Relaxed crystal structures

CaBeAlSiSb (P3m1), relaxed in r2SCAN:
{"group": "P3m1", "cell": {"a": 4.155, "c": 7.254}, "sites": [["Ca", "1a", 0, 0, 0], ["Si", "1b", "1/3", "2/3", 0.26], ["Al", "1c", "2/3", "1/3", 0.3473], ["Be", "1b", "1/3", "2/3", 0.5934], ["Sb", "1c", "2/3", "1/3", 0.718]]}

CaBeAlSiAs (P3m1), relaxed in r2SCAN:
{"group": "P3m1", "cell": {"a": 4.035, "c": 6.957}, "sites": [["Ca", "1a", 0, 0, 0], ["Si", "1b", "1/3", "2/3", 0.2761], ["Al", "1c", "2/3", "1/3", 0.3762], ["Be", "1b", "1/3", "2/3", 0.6213], ["As", "1c", "2/3", "1/3", 0.734]]}

Ca2MgAl3Si3P (Pm), relaxed in r2SCAN:
{"group": "Pm", "cell": {"a": 7.247, "b": 4.154, "c": 7.068, "beta": 89.87}, "sites": [["Ca", "1a", 0.005, 0, 0.997], ["Ca", "1b", 0.5058, 0.5, 0.9989], ["Mg", "1a", 0.335, 0, 0.6327], ["Al", "1b", 0.8395, 0.5, 0.6308], ["Al", "1a", 0.6685, 0, 0.3719], ["Al", "1b", 0.1705, 0.5, 0.3688], ["Si", "1a", 0.3353, 0, 0.2573], ["Si", "1b", 0.8386, 0.5, 0.2681], ["Si", "1a", 0.6801, 0, 0.7373], ["P", "1b", 0.159, 0.5, 0.7326]]}

SrCaMgAl3Si3P (Pm), relaxed in r2SCAN:
{"group": "Pm", "cell": {"a": 7.283, "b": 4.189, "c": 7.236, "beta": 90.01}, "sites": [["Ca", "1a", 0.005, 0, 0.997], ["Sr", "1b", 0.5061, 0.5, 0.9997], ["Mg", "1a", 0.3351, 0, 0.6329], ["Al", "1b", 0.8431, 0.5, 0.6266], ["Al", "1a", 0.6704, 0, 0.3716], ["Al", "1b", 0.1706, 0.5, 0.3761], ["Si", "1a", 0.3311, 0, 0.2678], ["Si", "1b", 0.8426, 0.5, 0.2713], ["Si", "1a", 0.6851, 0, 0.7274], ["P", "1b", 0.1588, 0.5, 0.7332]]}

Ca3Mg2Al4Si4As2 (C2/m), relaxed in r2SCAN:
{"group": "C2/m", "cell": {"a": 7.3, "b": 12.714, "c": 7.095, "beta": 90.05}, "sites": [["Ca", "2a", 0, 0, 0], ["Ca", "4g", 0, 0.3326, 0], ["Mg", "4i", 0.3289, 0, 0.6336], ["As", "4i", 0.3223, 0, 0.2556], ["Al", "8j", 0.334, 0.3298, 0.6264], ["Si", "8j", 0.3408, 0.3276, 0.2647]]}

Ca3Mg2Al4Si4P2 (C2/m), relaxed in revTPSS:
{"group": "C2/m", "cell": {"a": 7.226, "b": 12.557, "c": 7.003, "beta": 90.12}, "sites": [["Ca", "2a", 0, 0, 0], ["Ca", "4g", 0, 0.3357, 0], ["Mg", "4i", 0.3341, 0, 0.6331], ["P", "4i", 0.3216, 0, 0.2583], ["Al", "8j", 0.3299, 0.3334, 0.6288], ["Si", "8j", 0.3416, 0.3277, 0.2618]]}

Ca3Mg2Al4Si4P2 (C2/m), relaxed in r2SCAN:
{"group": "C2/m", "cell": {"a": 7.234, "b": 12.562, "c": 7.042, "beta": 90.07}, "sites": [["Ca", "2a", 0, 0, 0], ["Ca", "4g", 0, 0.3354, 0], ["Mg", "4i", 0.3345, 0, 0.6333], ["P", "4i", 0.3215, 0, 0.261], ["Al", "8j", 0.3306, 0.3335, 0.6284], ["Si", "8j", 0.3409, 0.3278, 0.2643]]}

Ca3Mg2Al4Si4P2 (P-3m1), relaxed in r2SCAN:
{"group": "P-3m1", "cell": {"a": 4.166, "c": 21.19}, "sites": [["Ca", "1a", 0, 0, 0], ["Ca", "2c", 0, 0, 0.335], ["Si", "2d", "1/3", "2/3", 0.0887], ["Al", "2d", "1/3", "2/3", 0.2103], ["P", "2d", "1/3", "2/3", 0.4185], ["Mg", "2d", "1/3", "2/3", 0.5442], ["Si", "2d", "1/3", "2/3", 0.7544], ["Al", "2d", "1/3", "2/3", 0.8762]]}

Ca3Mg2Al4Si4P2 (C2/m), relaxed in r2SCAN:
{"group": "C2/m", "cell": {"a": 21.793, "b": 4.161, "c": 7.048, "beta": 89.88}, "sites": [["Ca", "2a", 0, 0, 0], ["Ca", "4i", 0.334, 0, 0.0006], ["Mg", "4i", 0.7769, 0, 0.6334], ["P", "4i", 0.7819, 0, 0.2577], ["Al", "4i", 0.1114, 0, 0.6273], ["Si", "4i", 0.1082, 0, 0.265], ["Al", "4i", 0.4466, 0, 0.6322], ["Si", "4i", 0.4428, 0, 0.2655]]}

Ca3Mg2Al4Si4P2 (C2/m), relaxed in r2SCAN:
{"group": "I2/m", "cell": {"a": 21.726, "b": 4.163, "c": 14.108, "beta": 89.85}, "sites": [["Ca", "4i", -0.0018, 0, 0.2493], ["Ca", "4i", 0.3349, 0, 0.2503], ["Ca", "4i", 0.6679, 0, 0.2504], ["Mg", "4i", 0.1109, 0, 0.0688], ["P", "4i", 0.1163, 0, 0.8805], ["Al", "4i", 0.4464, 0, 0.0652], ["Si", "4i", 0.443, 0, 0.8819], ["Al", "4i", 0.777, 0, 0.062], ["Si", "4i", 0.7734, 0, 0.8818], ["Mg", "4i", 0.4427, 0, 0.5651], ["P", "4i", 0.4468, 0, 0.3776], ["Al", "4i", 0.781, 0, 0.5674], ["Si", "4i", 0.7776, 0, 0.3834], ["Al", "4i", 0.1118, 0, 0.5641], ["Si", "4i", 0.108, 0, 0.3818]]}
